Relaxed surfaces of ScInNa2S4 (R-3m)

Miller indices refer to the conventional cell with roughly a = 3.8 Å, c = 39.4 Å. A slab's termination, or an adsorbate's site, needn't be the most stable one. Unless it was free, the lattice is the bulk crystal's, which may come from another functional.

A (01-18) slab (4 In, 8 Na, 16 S and 4 Sc atoms), relaxed in r2SCAN+rVV10:
32
Lattice="3.7763 0 0 0 15.7448 0 0 0 23.3132" pbc="T T F"
S 0 4.254 7.326
S 0 12.05 7.421
Na 1.888 6.442 7.502
Na 1.888 14.208 7.474
S 0 0.736 7.611
S 0 8.6 7.707
In 1.888 2.586 7.758
Sc 1.888 10.408 7.825
Na 0 4.607 10.189
Na 0 12.445 10.22
In 0 0.621 10.263
S 1.888 2.473 10.309
Sc 0 8.478 10.299
S 1.888 10.291 10.295
S 1.888 6.721 10.398
S 1.888 14.571 10.362
S 0 8.465 12.915
S 0 0.615 12.951
S 0 4.896 13.018
Sc 1.888 6.708 13.014
S 0 12.713 13.004
Na 1.888 2.741 13.093
Na 1.888 10.579 13.124
In 1.888 14.566 13.05
Sc 0 4.778 15.488
S 1.888 6.587 15.606
In 0 12.601 15.555
S 1.888 14.45 15.702
Na 0 0.979 15.839
Na 0 8.745 15.811
S 1.888 3.137 15.892
S 1.888 10.933 15.987

A (0 1 -1 11) slab (10 In, 20 Na, 40 S and 10 Sc atoms), relaxed in r2SCAN+rVV10 with the first 30 atoms held:
80
Lattice="7.5526 0 0 1.8881 17.7661 0 0 0 26.9653" pbc="T T F"
S 3.776 14.894 11.461
S 7.553 14.894 11.461
In 1.888 16.716 11.65
In 5.664 16.716 11.65
S 1.888 0.772 11.839
S 5.664 0.772 11.839
Na 3.776 2.865 12.276
Na 7.553 2.865 12.276
S 1.888 4.947 12.704
S 5.664 4.947 12.704
Sc 3.776 6.729 12.856
Sc 7.553 6.729 12.856
S 1.888 8.511 13.009
S 5.664 8.511 13.009
Na 3.776 10.594 13.437
Na 7.553 10.594 13.437
S 1.888 12.687 13.874
S 5.664 12.687 13.874
In 3.776 14.509 14.063
In 7.553 14.509 14.063
S 1.888 16.331 14.252
S 5.664 16.331 14.252
Na 1.888 0.657 14.689
Na 5.664 0.657 14.689
S 3.776 2.74 15.117
S 7.553 2.74 15.117
Sc 1.888 4.522 15.27
Sc 5.664 4.522 15.27
S 3.776 6.304 15.422
S 7.553 6.304 15.422
Na 7.552 7.643 7.499
S 1.887 9.479 7.912
S 5.665 9.479 7.912
S 1.893 12.912 8.175
S 5.658 12.911 8.175
Sc 3.776 11.21 8.282
Sc 7.552 11.227 8.316
Na 3.777 14.992 8.537
Na 7.551 14.992 8.534
S 1.888 17.196 8.991
S 5.664 17.189 8.995
S 3.776 2.947 9.208
S 7.552 2.965 9.2
In 1.886 1.234 9.351
In 5.666 1.234 9.351
Na 1.922 4.981 9.872
Na 5.63 4.981 9.872
S 7.552 7.092 10.235
S 3.776 7.108 10.29
Sc 1.909 8.883 10.415
Sc 5.643 8.883 10.415
S 3.776 10.684 10.7
S 7.552 10.674 10.72
Na 1.888 12.816 11.016
Na 5.664 12.816 11.016
Na 1.894 8.361 15.902
Na 5.659 8.361 15.902
S 3.776 10.496 16.163
S 7.553 10.464 16.175
In 1.868 12.305 16.526
In 5.685 12.305 16.526
S 7.552 14.126 16.679
S 3.776 14.145 16.753
Na 1.86 16.309 17.097
Na 5.692 16.309 17.097
Sc 3.775 2.275 17.527
Sc 7.554 2.275 17.527
S 1.888 0.58 17.636
S 5.664 0.591 17.626
S 1.888 4.042 17.852
S 5.665 4.042 17.852
Na 3.777 6.13 18.328
Na 7.552 6.131 18.331
In 3.776 9.924 18.645
In 7.552 9.9 18.659
S 1.89 8.196 18.805
S 5.662 8.197 18.806
S 1.876 11.687 19.094
S 5.676 11.687 19.094
Na 3.776 13.524 19.469

A (01-15) slab (8 In, 16 Na, 32 S and 8 Sc atoms), relaxed in r2SCAN+rVV10 with the first 22 atoms held:
64
Lattice="7.5526 0 0 1.8881 14.1969 0 0 0 26.9789" pbc="T T F"
S 3.776 2.182 11.653
S 7.553 2.182 11.653
Na 1.888 0.065 11.954
Na 5.664 0.065 11.954
S 1.888 12.158 12.259
S 5.664 12.158 12.259
Sc 3.776 10.43 12.721
Sc 7.553 10.43 12.721
S 1.888 8.702 13.184
S 5.664 8.702 13.184
Na 3.776 6.598 13.489
Na 7.553 6.598 13.489
S 1.888 4.482 13.79
S 5.664 4.482 13.79
In 3.776 2.704 14.231
In 7.553 2.704 14.231
S 1.888 0.926 14.673
S 5.664 0.926 14.673
Na 1.888 13.006 14.973
Na 5.664 13.006 14.973
S 3.776 10.902 15.279
S 7.553 10.902 15.279
Na 7.552 8.751 7.456
S 1.874 6.825 7.574
S 5.679 6.824 7.574
In 7.553 5.311 8.325
In 3.776 5.353 8.328
S 1.902 3.465 8.594
S 5.652 3.465 8.595
Na 3.783 1.289 8.862
Na 7.546 1.295 8.862
S 7.553 13.343 9.157
S 3.776 13.369 9.166
Sc 1.908 11.82 9.833
Sc 5.645 11.82 9.834
S 7.553 10.009 10.032
S 3.776 10.043 10.123
Na 1.931 7.883 10.308
Na 5.622 7.882 10.309
S 3.776 5.762 10.852
S 7.553 5.757 10.855
In 1.887 3.945 11.172
In 5.666 3.946 11.172
Sc 5.663 9.194 15.749
Sc 1.889 9.195 15.75
S 3.776 7.427 16.109
S 7.552 7.425 16.115
Na 1.847 5.278 16.637
Na 5.705 5.278 16.637
S 7.553 3.099 16.891
S 3.777 3.124 17.009
In 1.874 1.272 17.175
In 5.679 1.272 17.175
S 1.888 13.903 17.881
S 5.664 13.927 17.884
Na 3.78 11.749 18.067
Na 7.549 11.754 18.072
S 1.876 9.659 18.273
S 5.677 9.659 18.273
Sc 7.553 7.816 18.572
Sc 3.776 7.869 18.554
S 1.906 6.371 19.264
S 5.647 6.372 19.264
Na 3.777 4.455 19.539
